Relaxed structures from a DFT study of the gas-phase silylation TiI4 + Si2H6 → Ti(SiH3)I3 + SiH3I

They can include metastable forms and fragments. Learned potentials proposed many of the starting structures.

A free molecule (3 H, 3 I, 1 Si and 1 Ti atoms, singlet), relaxed in ωB97X-D3(BJ):
8
pbc="F F F"
Ti -0.823 -0.787 -0.773
I -2.826 -0.389 0.67
I -0.488 0.599 -2.828
I 0.558 -2.842 -0.43
Si 0.673 0.643 0.632
H 0.72 0.1 2.014
H 0.145 2.031 0.662
H 2.041 0.645 0.053
